Relaxed structures from a DFT study of the reaction C4H12NSi* + H2O → C4H13NOSi + H* at a full inhibitor layer of bis(dimethylamino)dimethylsilane (bound by SiMe2(NMe2)2 → SiC4H12N* + C2H6N*; 1.1 per nm²) on bare TiN(100)

They can include metastable forms and reference structures, such as a clean host or a free molecule. Learned potentials proposed many of the starting structures, and made any amorphous part.

A slab (C12H36N84Si2Ti80), relaxed in r2SCAN+rVV10 with the first 80 atoms held:
214
Lattice="13.3585 0 0 0 13.3585 0 0 0 25" pbc="T T F"
N 0 0 6
N 6.679 0 6
Ti 4.676 0.668 6
Ti 11.355 0.668 6
N 2.672 1.336 6
N 9.351 1.336 6
Ti 0.668 2.004 6
Ti 7.347 2.004 6
N 5.343 2.672 6
N 12.023 2.672 6
Ti 3.34 3.34 6
Ti 10.019 3.34 6
N 1.336 4.008 6
N 8.015 4.008 6
Ti 6.011 4.676 6
Ti 12.691 4.676 6
N 4.008 5.343 6
N 10.687 5.343 6
Ti 2.004 6.011 6
Ti 8.683 6.011 6
N 0 6.679 6
N 6.679 6.679 6
Ti 4.676 7.347 6
Ti 11.355 7.347 6
N 2.672 8.015 6
N 9.351 8.015 6
Ti 0.668 8.683 6
Ti 7.347 8.683 6
N 5.343 9.351 6
N 12.023 9.351 6
Ti 3.34 10.019 6
Ti 10.019 10.019 6
N 1.336 10.687 6
N 8.015 10.687 6
Ti 6.011 11.355 6
Ti 12.691 11.355 6
N 4.008 12.023 6
N 10.687 12.023 6
Ti 2.004 12.691 6
Ti 8.683 12.691 6
Ti 0 0 8.112
Ti 6.679 0 8.112
N 4.676 0.668 8.112
N 11.355 0.668 8.112
Ti 2.672 1.336 8.112
Ti 9.351 1.336 8.112
N 0.668 2.004 8.112
N 7.347 2.004 8.112
Ti 5.343 2.672 8.112
Ti 12.023 2.672 8.112
N 3.34 3.34 8.112
N 10.019 3.34 8.112
Ti 1.336 4.008 8.112
Ti 8.015 4.008 8.112
N 6.011 4.676 8.112
N 12.691 4.676 8.112
Ti 4.008 5.343 8.112
Ti 10.687 5.343 8.112
N 2.004 6.011 8.112
N 8.683 6.011 8.112
Ti 0 6.679 8.112
Ti 6.679 6.679 8.112
N 4.676 7.347 8.112
N 11.355 7.347 8.112
Ti 2.672 8.015 8.112
Ti 9.351 8.015 8.112
N 0.668 8.683 8.112
N 7.347 8.683 8.112
Ti 5.343 9.351 8.112
Ti 12.023 9.351 8.112
N 3.34 10.019 8.112
N 10.019 10.019 8.112
Ti 1.336 10.687 8.112
Ti 8.015 10.687 8.112
N 6.011 11.355 8.112
N 12.691 11.355 8.112
Ti 4.008 12.023 8.112
Ti 10.687 12.023 8.112
N 2.004 12.691 8.112
N 8.683 12.691 8.112
Ti 4.693 0.659 10.223
Ti 11.388 0.658 10.207
N 2.677 1.332 10.238
N 9.36 1.338 10.237
Ti 0.658 1.973 10.214
Ti 7.329 1.99 10.228
N 5.341 2.669 10.234
N 12.023 2.673 10.235
Ti 3.344 3.326 10.219
Ti 10.023 3.356 10.229
N 1.331 4.002 10.238
N 8.013 4.008 10.231
Ti 6.007 4.672 10.218
Ti 12.671 4.695 10.239
N 4.006 5.35 10.235
N 10.687 5.345 10.24
Ti 2 6.019 10.223
Ti 8.712 6.017 10.23
N -0.001 6.68 10.233
N 6.681 6.68 10.236
Ti 11.355 7.332 10.211
Ti 4.678 7.373 10.199
N 2.671 8.02 10.231
N 9.344 8.019 10.238
Ti 0.656 8.674 10.223
Ti 7.316 8.697 10.224
N 12.025 9.357 10.239
Ti 3.379 10.013 10.224
Ti 10.026 10.008 10.22
N 1.344 10.683 10.235
N 8.018 10.687 10.235
Ti 6.008 11.352 10.23
Ti 12.7 11.386 10.208
N 4.003 12.025 10.24
N 10.681 12.025 10.237
Ti 1.982 12.703 10.214
Ti 8.662 12.7 10.226
N 6.678 13.354 10.24
N 0.002 0 10.253
N 5.345 9.354 10.256
Ti 2.582 1.365 12.223
Ti 9.363 1.366 12.22
Ti 12.049 2.654 12.225
Ti 5.36 2.768 12.229
Ti 1.345 4.011 12.216
Ti 8.009 4.008 12.215
Ti 3.98 5.35 12.221
Ti 0.101 6.656 12.239
Ti 6.668 6.655 12.221
Ti 2.683 8.038 12.224
Ti 9.271 8.056 12.223
Ti 12.046 9.436 12.218
Ti 1.328 10.686 12.212
Ti 8.017 10.686 12.223
Ti 3.981 11.932 12.229
Ti 10.666 12.035 12.223
N 11.347 0.671 12.346
Ti 10.638 5.231 12.317
N 4.67 7.325 12.32
N 6.011 11.363 12.348
N 2.016 12.682 12.338
Ti 6.802 13.341 12.307
N 0.668 2.011 12.371
N 7.344 2.013 12.369
N 3.335 3.337 12.383
N 10.019 3.32 12.403
N 6.005 4.685 12.397
N 12.698 4.678 12.38
N 2.014 6.017 12.397
N 8.677 6.021 12.368
N 0.666 8.691 12.382
N 7.35 8.679 12.386
N 3.333 10.021 12.361
N 10.022 10.021 12.385
N 12.683 11.344 12.36
N 8.707 12.694 12.393
Ti 5.36 9.333 12.519
Ti 0 13.327 12.526
N 4.656 0.677 12.673
N 11.361 7.375 12.698
Si 4.903 0.56 14.385
Si 11.365 7.098 14.402
N 5.216 9.162 14.521
N 13.356 13.292 14.517
N 6.604 0.052 14.647
H 3.12 9.114 14.646
N 10.686 5.459 14.672
H 0.496 6.513 14.682
H 12.838 1.934 14.782
H 5.208 3.05 14.841
H 0.816 11.379 14.796
H 3.865 11.63 14.764
H 7.383 2.01 14.856
H 12.538 4.459 14.865
H 8.676 6.105 14.857
H 6.154 11.343 14.86
H 9.284 8.404 14.979
H 7.266 9.191 14.951
H 7.868 11.779 15.042
H 8.558 0.704 15.066
H 8.937 4.374 15.1
H 3.916 7.573 15.074
C 4.002 8.678 15.13
H 2.735 12.962 15.084
H 3.591 2.481 15.226
H 11.103 3.461 15.152
C 13.086 7.139 15.157
H 0.109 8.164 15.157
C 3.779 12.647 15.174
C 7.524 1.013 15.267
C 12.698 0.964 15.272
C 4.648 2.202 15.257
C 11.544 4.452 15.308
C 9.355 5.372 15.286
H 6.489 7.635 15.289
C 10.315 8.332 15.34
C 6.342 8.739 15.313
H 10.745 9.335 15.261
C 0.113 12.075 15.273
C 6.837 12.092 15.256
H 11.607 0.799 15.376
H 12.51 11.533 15.374
H 13.029 6.797 16.196
H 3.944 8.942 16.198
H 4.026 12.551 16.237
H 13.11 1.053 16.291
H 4.948 2.115 16.306
H 6.727 12.137 16.349
H 0.488 12.262 16.292
H 7.391 1.045 16.357
H 11.627 4.617 16.39
H 9.408 5.516 16.374
H 10.264 8.065 16.401
H 6.221 9.009 16.375

A slab (C8H25N83SiTi80), relaxed in r2SCAN+rVV10 with the first 80 atoms held:
197
Lattice="13.3585 0 0 0 13.3585 0 0 0 25" pbc="T T F"
N 0 0 6
N 6.679 0 6
Ti 4.676 0.668 6
Ti 11.355 0.668 6
N 2.672 1.336 6
N 9.351 1.336 6
Ti 0.668 2.004 6
Ti 7.347 2.004 6
N 5.343 2.672 6
N 12.023 2.672 6
Ti 3.34 3.34 6
Ti 10.019 3.34 6
N 1.336 4.008 6
N 8.015 4.008 6
Ti 6.011 4.676 6
Ti 12.691 4.676 6
N 4.008 5.343 6
N 10.687 5.343 6
Ti 2.004 6.011 6
Ti 8.683 6.011 6
N 0 6.679 6
N 6.679 6.679 6
Ti 4.676 7.347 6
Ti 11.355 7.347 6
N 2.672 8.015 6
N 9.351 8.015 6
Ti 0.668 8.683 6
Ti 7.347 8.683 6
N 5.343 9.351 6
N 12.023 9.351 6
Ti 3.34 10.019 6
Ti 10.019 10.019 6
N 1.336 10.687 6
N 8.015 10.687 6
Ti 6.011 11.355 6
Ti 12.691 11.355 6
N 4.008 12.023 6
N 10.687 12.023 6
Ti 2.004 12.691 6
Ti 8.683 12.691 6
Ti 0 0 8.112
Ti 6.679 0 8.112
N 4.676 0.668 8.112
N 11.355 0.668 8.112
Ti 2.672 1.336 8.112
Ti 9.351 1.336 8.112
N 0.668 2.004 8.112
N 7.347 2.004 8.112
Ti 5.343 2.672 8.112
Ti 12.023 2.672 8.112
N 3.34 3.34 8.112
N 10.019 3.34 8.112
Ti 1.336 4.008 8.112
Ti 8.015 4.008 8.112
N 6.011 4.676 8.112
N 12.691 4.676 8.112
Ti 4.008 5.343 8.112
Ti 10.687 5.343 8.112
N 2.004 6.011 8.112
N 8.683 6.011 8.112
Ti 0 6.679 8.112
Ti 6.679 6.679 8.112
N 4.676 7.347 8.112
N 11.355 7.347 8.112
Ti 2.672 8.015 8.112
Ti 9.351 8.015 8.112
N 0.668 8.683 8.112
N 7.347 8.683 8.112
Ti 5.343 9.351 8.112
Ti 12.023 9.351 8.112
N 3.34 10.019 8.112
N 10.019 10.019 8.112
Ti 1.336 10.687 8.112
Ti 8.015 10.687 8.112
N 6.011 11.355 8.112
N 12.691 11.355 8.112
Ti 4.008 12.023 8.112
Ti 10.687 12.023 8.112
N 2.004 12.691 8.112
N 8.683 12.691 8.112
Ti 4.678 0.664 10.15
Ti 11.387 0.659 10.209
N 2.679 1.33 10.241
N 9.359 1.337 10.24
Ti 0.665 1.972 10.218
Ti 7.337 2.006 10.219
N 5.339 2.664 10.24
N 12.025 2.672 10.237
Ti 3.343 3.325 10.221
Ti 10.021 3.354 10.23
N 1.331 4 10.24
N 8.013 4.01 10.233
Ti 6.006 4.668 10.219
Ti 12.672 4.694 10.241
N 10.687 5.343 10.242
N 4.008 5.35 10.238
Ti 2.001 6.015 10.223
Ti 8.711 6.013 10.234
N 0 6.679 10.235
N 6.68 6.678 10.238
Ti 11.355 7.332 10.22
Ti 4.68 7.38 10.205
N 2.672 8.02 10.233
N 9.344 8.016 10.238
Ti 0.657 8.675 10.225
Ti 7.319 8.698 10.218
N 12.025 9.358 10.239
Ti 3.376 10.015 10.219
Ti 10.025 10.007 10.222
N 1.344 10.684 10.239
N 8.019 10.688 10.236
Ti 6.005 11.33 10.214
Ti 12.699 11.387 10.208
N 4.005 12.029 10.244
N 10.682 12.025 10.238
Ti 1.981 12.702 10.218
Ti 8.673 12.697 10.221
N 6.672 13.355 10.242
N 0.002 0 10.255
N 5.345 9.352 10.256
Ti 2.592 1.359 12.232
Ti 9.352 1.358 12.225
Ti 5.367 2.749 12.231
Ti 12.05 2.652 12.226
Ti 1.346 4.009 12.219
Ti 8.003 4.003 12.223
Ti 3.985 5.344 12.225
Ti 0.1 6.655 12.24
Ti 6.665 6.658 12.222
Ti 2.688 8.038 12.225
Ti 9.271 8.056 12.224
Ti 12.046 9.435 12.217
Ti 1.331 10.689 12.219
Ti 8.017 10.693 12.224
Ti 3.994 11.94 12.226
Ti 10.664 12.036 12.227
Ti 6.76 13.342 12.227
N 11.343 0.67 12.348
Ti 10.638 5.229 12.318
N 4.672 7.332 12.337
N 0.669 2.012 12.367
N 7.339 2.001 12.397
N 3.341 3.332 12.397
N 10.017 3.318 12.402
N 6.005 4.681 12.396
N 12.698 4.676 12.382
N 2.016 6.016 12.399
N 8.675 6.019 12.369
N 0.667 8.69 12.381
N 7.355 8.679 12.377
N 3.331 10.021 12.356
N 10.021 10.023 12.383
N 12.683 11.344 12.36
N 6.019 11.373 12.359
N 2.025 12.68 12.352
N 8.686 12.697 12.394
Ti 5.364 9.343 12.54
Ti 13.357 13.333 12.532
N 4.677 0.664 12.677
N 11.362 7.373 12.688
H 4.67 0.659 13.708
Si 11.341 7.109 14.396
N 5.286 9.302 14.511
N 0.009 13.303 14.504
N 10.676 5.466 14.669
H 0.465 6.542 14.709
H 3.288 8.69 14.687
H 12.771 1.919 14.784
H 7.163 10.174 14.842
H 1.077 11.519 14.765
H 12.536 4.48 14.87
H 8.66 6.094 14.856
H 9.24 8.427 14.917
H 8.938 4.365 15.101
H 11.109 3.476 15.165
C 13.051 7.172 15.172
H 0.071 8.197 15.161
C 4.24 8.629 15.232
H 10.7 9.342 15.244
C 12.692 0.946 15.282
C 11.543 4.47 15.313
C 9.345 5.367 15.285
C 10.262 8.342 15.303
C 6.428 9.539 15.35
C 0.302 12.118 15.262
H 11.615 0.738 15.427
H 4.456 7.558 15.402
H 12.781 11.459 15.397
H 6.95 8.605 15.636
H 12.986 6.843 16.214
H 4.065 9.086 16.219
H 13.14 1.059 16.281
H 6.149 10.047 16.287
H 0.684 12.361 16.265
H 11.624 4.645 16.394
H 9.398 5.513 16.371
H 10.178 8.069 16.36
